Relaxed structures: Im-3m Li(100) on Fm-3m ZrB12(100)

9 cells of Li(100) on 4 of ZrB12(100), with [010] along [011]; the film is strained by +0.3% and +0.3% in the plane and −0.3% along its normal. The learned potential PET-MAD placed the film on the substrate, for up to three pairs of terminations. DFT then relaxed up to 6 Å on each side of the interface, with the rest of the substrate held and the rest of the film rigid, and the same atoms of each slab alone.

The interface (B144Li63Zr12), relaxed in r2SCAN+rVV10:
219
Lattice="10.4484 0 0 0 10.4484 0 0 0 33.6" pbc="T T F"
B 3.676 0.275 6.7
B 8.9 0.275 6.7
B 4.969 1.526 6.691
B 10.193 1.526 6.691
B 3.676 5.499 6.7
B 8.9 5.499 6.7
B 4.969 6.75 6.691
B 10.193 6.75 6.691
B 2.029 0.072 6.92
B 7.254 0.072 6.92
B 2.029 5.296 6.92
B 7.254 5.296 6.92
B 5.166 3.155 6.973
B 10.39 3.155 6.973
B 5.166 8.379 6.973
B 10.39 8.379 6.973
Zr 2.651 2.558 7.124
Zr 7.875 2.558 7.124
Zr 2.651 7.782 7.124
Zr 7.875 7.782 7.124
B 0.992 4.239 7.846
B 6.217 4.239 7.846
B 0.992 9.463 7.846
B 6.217 9.463 7.846
B 0.922 0.889 7.935
B 6.146 0.889 7.935
B 4.322 4.308 7.925
B 9.546 4.308 7.925
B 0.922 6.114 7.935
B 6.146 6.114 7.935
B 4.322 9.532 7.925
B 9.546 9.532 7.925
B 4.394 0.838 8.168
B 9.618 0.838 8.168
B 4.394 6.062 8.168
B 9.618 6.062 8.168
B 1.733 1.701 9.229
B 6.957 1.701 9.229
B 1.74 3.482 9.197
B 3.524 3.491 9.221
B 6.965 3.482 9.197
B 8.748 3.491 9.221
B 1.733 6.925 9.229
B 6.957 6.925 9.229
B 1.74 8.707 9.197
B 3.524 8.715 9.221
B 6.965 8.707 9.197
B 8.748 8.715 9.221
B 3.518 1.706 9.323
B 8.742 1.706 9.323
B 3.518 6.931 9.323
B 8.742 6.931 9.323
Zr 0.007 0.004 10.476
Zr 5.232 0.004 10.476
B 2.579 0.823 10.51
B 7.803 0.823 10.51
B 0.857 2.624 10.486
B 4.399 2.647 10.511
B 6.081 2.624 10.486
B 9.623 2.647 10.511
B 2.602 4.366 10.484
B 7.826 4.366 10.484
Zr 0.007 5.228 10.476
Zr 5.232 5.228 10.476
B 2.579 6.047 10.51
B 7.803 6.047 10.51
B 0.857 7.848 10.486
B 6.081 7.848 10.486
B 4.399 7.872 10.511
B 9.623 7.872 10.511
B 2.602 9.59 10.484
B 7.826 9.59 10.484
B 1.726 1.726 11.753
B 3.498 1.726 11.753
B 6.95 1.726 11.753
B 8.723 1.726 11.753
B 1.726 3.498 11.753
B 3.498 3.498 11.753
B 6.95 3.498 11.753
B 8.723 3.498 11.753
B 1.726 6.95 11.753
B 3.498 6.95 11.753
B 6.95 6.95 11.753
B 8.723 6.95 11.753
B 1.726 8.723 11.753
B 3.498 8.723 11.753
B 6.95 8.723 11.753
B 8.723 8.723 11.753
B 4.36 0.873 12.928
B 9.585 0.868 12.935
B 0.867 4.349 12.936
B 6.097 4.35 12.94
B 4.356 6.09 12.911
B 9.577 6.09 12.935
B 0.872 9.572 12.943
B 6.099 9.577 12.934
B 0.906 0.913 12.976
B 6.132 0.915 12.974
B 4.317 4.316 12.969
B 9.537 4.314 12.975
B 0.898 6.135 12.97
B 6.133 6.127 12.967
B 4.314 9.545 12.969
B 9.546 9.532 12.976
Zr 2.632 2.651 14.049
Zr 2.592 7.822 14.021
Zr 7.819 7.789 14.047
Zr 7.83 2.651 14.07
B 1.752 0.025 14.214
B 6.993 0.019 14.197
B 0.038 1.758 14.228
B 5.247 1.772 14.217
B 5.206 3.458 14.213
B 10.42 3.451 14.217
B 1.75 5.239 14.207
B 3.451 5.225 14.19
B 6.992 5.234 14.214
B 8.682 5.205 14.223
B 0.021 6.988 14.226
B 5.229 6.991 14.186
B 5.203 8.687 14.198
B 10.416 8.684 14.235
B 3.464 10.441 14.204
B 8.704 10.425 14.211
B 9.465 1.041 15.437
B 4.231 1.053 15.429
B 0.976 4.19 15.413
B 6.25 4.191 15.424
B 4.218 6.236 15.394
B 9.421 6.249 15.431
B 0.986 9.424 15.437
B 6.227 9.445 15.401
B 4.544 4.506 15.635
B 9.727 4.529 15.648
B 5.944 5.9 15.633
B 0.676 0.702 15.733
B 5.906 0.719 15.675
B 0.664 5.928 15.666
B 4.534 9.779 15.682
B 9.777 9.754 15.714
Li 2.607 0.013 16.173
Li 7.856 10.439 16.171
Li 2.588 5.227 16.364
Li 5.222 7.842 16.394
B 8.471 1.959 16.535
B 1.946 3.216 16.511
B 7.209 3.229 16.506
B 3.223 7.233 16.474
B 8.487 7.212 16.524
B 1.961 8.489 16.55
B 7.229 8.48 16.516
B 3.251 1.97 16.559
B 3.592 3.568 16.682
B 8.846 3.558 16.734
B 6.891 6.846 16.676
B 1.595 6.891 16.749
B 6.843 1.614 16.833
B 1.63 1.609 16.925
B 3.592 8.85 16.877
B 8.872 8.809 16.906
Li 7.835 5.204 17.528
Li 5.26 2.753 17.63
Li 0.428 4.684 17.628
Li 5.669 10.032 17.649
Li 4.75 5.704 17.657
Li 0.466 9.926 17.736
Li 10.283 2.223 17.918
Li 10.29 7.373 17.967
Li 8.122 0.115 18.507
Li 3.093 0.163 18.505
Li 2.743 7.623 18.539
Li 7.728 2.798 18.575
Li 2.729 2.962 18.584
Li 7.554 7.684 18.577
Li 5.114 8.538 20.2
Li 5.475 1.565 20.341
Li 8.937 5.075 20.338
Li 1.893 5.341 20.28
Li 1.373 1.464 20.361
Li 5.477 5.026 20.378
Li 9.163 8.798 20.456
Li 1.755 8.746 20.735
Li 8.855 1.669 20.841
Li 0.123 3.404 22.189
Li 3.606 3.404 22.189
Li 7.089 3.404 22.189
Li 0.123 6.887 22.189
Li 3.606 6.887 22.189
Li 7.089 6.887 22.189
Li 0.123 10.37 22.189
Li 3.606 10.37 22.189
Li 7.089 10.37 22.189
Li 1.864 1.667 23.868
Li 5.347 1.667 23.868
Li 8.83 1.667 23.868
Li 1.864 5.149 23.868
Li 5.347 5.149 23.868
Li 8.83 5.149 23.868
Li 1.864 8.632 23.868
Li 5.347 8.632 23.868
Li 8.83 8.632 23.868
Li 0.125 3.415 25.536
Li 3.607 3.415 25.536
Li 7.09 3.415 25.536
Li 0.125 6.898 25.536
Li 3.607 6.898 25.536
Li 7.09 6.898 25.536
Li 0.125 10.381 25.536
Li 3.607 10.381 25.536
Li 7.09 10.381 25.536
Li 1.866 1.676 27.379
Li 5.349 1.676 27.379
Li 8.831 1.676 27.379
Li 1.866 5.159 27.379
Li 5.349 5.159 27.379
Li 8.831 5.159 27.379
Li 1.866 8.642 27.379
Li 5.349 8.642 27.379
Li 8.831 8.642 27.379

The strained slab of Im-3m Li(100) alone (Li63), relaxed in r2SCAN+rVV10:
63
Lattice="10.4484 0 0 0 10.4484 0 0 0 24" pbc="T T F"
Li 1.815 1.79 6.729
Li 5.297 1.79 6.729
Li 8.78 1.79 6.729
Li 1.815 5.272 6.729
Li 5.297 5.272 6.729
Li 8.78 5.272 6.729
Li 1.815 8.755 6.729
Li 5.297 8.755 6.729
Li 8.78 8.755 6.729
Li 0.073 0.045 8.6
Li 3.556 0.045 8.6
Li 7.039 0.045 8.6
Li 0.073 3.528 8.6
Li 3.556 3.528 8.6
Li 7.039 3.528 8.6
Li 0.073 7.011 8.6
Li 3.556 7.011 8.6
Li 7.039 7.011 8.6
Li 1.815 1.783 10.348
Li 5.297 1.783 10.348
Li 8.78 1.783 10.348
Li 1.815 5.266 10.348
Li 5.297 5.266 10.348
Li 8.78 5.266 10.348
Li 1.815 8.749 10.348
Li 5.297 8.749 10.348
Li 8.78 8.749 10.348
Li 0.073 0.038 12.001
Li 3.556 0.038 12.001
Li 7.038 0.038 12.001
Li 0.073 3.521 12.001
Li 3.556 3.521 12.001
Li 7.038 3.521 12.001
Li 0.073 7.004 12.001
Li 3.556 7.004 12.001
Li 7.038 7.004 12.001
Li 1.814 1.784 13.68
Li 5.297 1.784 13.68
Li 8.78 1.784 13.68
Li 1.814 5.266 13.68
Li 5.297 5.266 13.68
Li 8.78 5.266 13.68
Li 1.814 8.749 13.68
Li 5.297 8.749 13.68
Li 8.78 8.749 13.68
Li 0.074 0.05 15.348
Li 3.557 0.05 15.348
Li 7.04 0.05 15.348
Li 0.074 3.532 15.348
Li 3.557 3.532 15.348
Li 7.04 3.532 15.348
Li 0.074 7.015 15.348
Li 3.557 7.015 15.348
Li 7.04 7.015 15.348
Li 1.815 1.793 17.191
Li 5.298 1.793 17.191
Li 8.781 1.793 17.191
Li 1.815 5.276 17.191
Li 5.298 5.276 17.191
Li 8.781 5.276 17.191
Li 1.815 8.759 17.191
Li 5.298 8.759 17.191
Li 8.781 8.759 17.191

The interface (B144Li63Zr12), relaxed in r2SCAN+rVV10:
219
Lattice="10.4484 0 0 0 10.4484 0 0 0 34.56" pbc="T T F"
B 0.998 0.994 6.537
B 6.223 0.994 6.537
B 4.235 4.23 6.537
B 9.459 4.23 6.537
B 0.998 6.218 6.537
B 6.223 6.218 6.537
B 4.235 9.454 6.537
B 9.459 9.454 6.537
B 4.634 0.591 6.606
B 9.858 0.591 6.606
B 0.591 4.636 6.595
B 5.815 4.636 6.595
B 4.634 5.815 6.606
B 9.858 5.815 6.606
B 0.591 9.86 6.595
B 5.815 9.86 6.595
B 1.963 1.96 7.38
B 7.187 1.96 7.38
B 3.266 3.268 7.384
B 8.491 3.268 7.384
B 1.963 7.184 7.38
B 7.187 7.184 7.38
B 3.266 8.492 7.384
B 8.491 8.492 7.384
B 3.645 1.582 7.588
B 8.87 1.582 7.588
B 1.581 3.642 7.58
B 6.806 3.642 7.58
B 3.645 6.807 7.588
B 8.87 6.807 7.588
B 1.581 8.866 7.58
B 6.806 8.866 7.58
B 2.582 0.85 8.795
B 7.806 0.85 8.795
B 0.852 2.583 8.795
B 4.378 2.639 8.795
B 6.076 2.583 8.795
B 9.603 2.639 8.795
B 2.632 4.377 8.796
B 7.856 4.377 8.796
B 2.582 6.074 8.795
B 7.806 6.074 8.795
B 0.852 7.808 8.795
B 6.076 7.808 8.795
B 4.378 7.863 8.795
B 9.603 7.863 8.795
B 2.632 9.601 8.796
B 7.856 9.601 8.796
Zr 0.002 5.222 9.037
Zr 5.226 5.222 9.037
Zr 0.002 10.446 9.037
Zr 5.226 10.446 9.037
B 1.718 1.715 10.06
B 3.487 1.74 10.07
B 6.942 1.715 10.06
B 8.712 1.74 10.07
B 1.741 3.482 10.074
B 3.51 3.511 10.057
B 6.965 3.482 10.074
B 8.734 3.511 10.057
B 1.718 6.939 10.06
B 6.942 6.939 10.06
B 3.487 6.964 10.07
B 8.712 6.964 10.07
B 1.741 8.707 10.074
B 3.51 8.736 10.057
B 6.965 8.707 10.074
B 8.734 8.736 10.057
B 0.886 0.886 11.273
B 4.338 0.886 11.273
B 6.111 0.886 11.273
B 9.562 0.886 11.273
B 0.886 4.338 11.273
B 4.338 4.338 11.273
B 6.111 4.338 11.273
B 9.562 4.338 11.273
B 0.886 6.111 11.273
B 4.338 6.111 11.273
B 6.111 6.111 11.273
B 9.562 6.111 11.273
B 0.886 9.562 11.273
B 4.338 9.562 11.273
B 6.111 9.562 11.273
B 9.562 9.562 11.273
Zr 2.649 2.631 12.435
Zr 7.822 2.626 12.367
Zr 7.817 7.8 12.435
B 3.428 0.006 12.496
B 7.044 0.021 12.496
B 5.241 1.814 12.492
B 10.427 3.404 12.496
B 1.797 5.211 12.492
B 8.634 5.207 12.491
B 10.442 7.021 12.496
B 5.237 8.651 12.492
B 1.74 0.031 12.583
B 8.739 0.034 12.619
B 10.414 1.71 12.619
B 5.245 3.506 12.61
B 3.485 5.216 12.593
B 6.943 5.204 12.61
B 5.233 6.963 12.593
Zr 2.59 7.858 12.566
B 10.417 8.709 12.583
B 4.316 0.934 13.691
B 6.146 0.935 13.716
B 0.896 4.282 13.691
B 9.513 4.302 13.716
B 0.89 6.097 13.695
B 9.514 6.132 13.691
B 4.351 9.558 13.696
B 6.166 9.552 13.691
B 4.321 4.332 13.938
B 4.342 6.106 13.912
B 6.116 6.128 13.938
B 0.938 9.51 13.854
B 0.854 0.835 13.964
B 9.546 0.901 14.016
B 6.088 4.361 13.982
B 9.613 9.593 13.964
B 3.438 1.772 14.902
B 6.998 1.819 14.925
B 1.725 3.422 14.913
B 8.629 3.452 14.926
B 1.763 6.907 14.902
B 8.677 7.011 14.901
B 3.542 8.685 14.903
B 7.025 8.723 14.912
B 1.765 8.684 15.114
B 3.546 6.902 15.217
B 1.65 1.653 15.285
B 3.506 3.53 15.252
B 6.87 3.577 15.345
B 6.919 6.941 15.253
B 8.795 8.799 15.285
B 8.762 1.687 15.367
Zr 0.005 5.268 15.757
Zr 5.18 10.444 15.757
Zr 5.153 5.293 16.123
Zr 0.295 10.154 16.157
B 2.927 0.863 16.265
B 4.279 2.223 16.33
B 6.057 2.231 16.323
B 0.856 3.014 16.341
B 2.225 4.308 16.301
B 8.217 4.392 16.325
B 2.277 6.089 16.311
B 8.227 6.171 16.33
B 0.92 7.515 16.266
B 9.586 7.522 16.264
B 4.359 8.172 16.312
B 6.141 8.223 16.302
B 2.933 9.528 16.267
B 7.434 9.593 16.339
B 7.403 0.953 16.351
B 9.496 3.045 16.352
Li 2.465 2.51 17.849
Li 7.947 7.992 17.848
Li 9.126 1.316 17.867
Li 7.362 3.086 17.906
Li 2.663 7.784 17.85
Li 6.758 0.161 18.34
Li 10.277 3.693 18.343
Li 0.037 7.116 18.317
Li 3.331 10.407 18.32
Li 2.206 5.18 18.509
Li 5.27 8.233 18.509
Li 4.978 2.362 18.701
Li 8.076 5.476 18.701
Li 5.002 5.435 19.518
Li 1.099 9.34 19.707
Li 0.913 1.645 19.94
Li 8.792 9.526 19.961
Li 8.386 2.049 20.432
Li 3.104 7.345 21.111
Li 6.289 0.217 21.19
Li 3.3 0.335 21.249
Li 3.059 3.638 21.154
Li 10.225 4.139 21.197
Li 10.112 7.132 21.245
Li 6.802 7.382 21.155
Li 6.559 3.89 21.303
Li 10.158 0.295 21.937
Li 1.421 2.06 23.164
Li 4.904 2.06 23.164
Li 8.386 2.06 23.164
Li 1.421 5.543 23.164
Li 4.904 5.543 23.164
Li 8.386 5.543 23.164
Li 1.421 9.025 23.164
Li 4.904 9.025 23.164
Li 8.386 9.025 23.164
Li 3.162 0.323 24.843
Li 6.645 0.323 24.843
Li 10.127 0.323 24.843
Li 3.162 3.805 24.843
Li 6.645 3.805 24.843
Li 10.127 3.805 24.843
Li 3.162 7.288 24.843
Li 6.645 7.288 24.843
Li 10.127 7.288 24.843
Li 1.422 2.071 26.511
Li 4.905 2.071 26.511
Li 8.388 2.071 26.511
Li 1.422 5.554 26.511
Li 4.905 5.554 26.511
Li 8.388 5.554 26.511
Li 1.422 9.037 26.511
Li 4.905 9.037 26.511
Li 8.388 9.037 26.511
Li 3.163 0.332 28.354
Li 6.646 0.332 28.354
Li 10.129 0.332 28.354
Li 3.163 3.815 28.354
Li 6.646 3.815 28.354
Li 10.129 3.815 28.354
Li 3.163 7.298 28.354
Li 6.646 7.298 28.354
Li 10.129 7.298 28.354
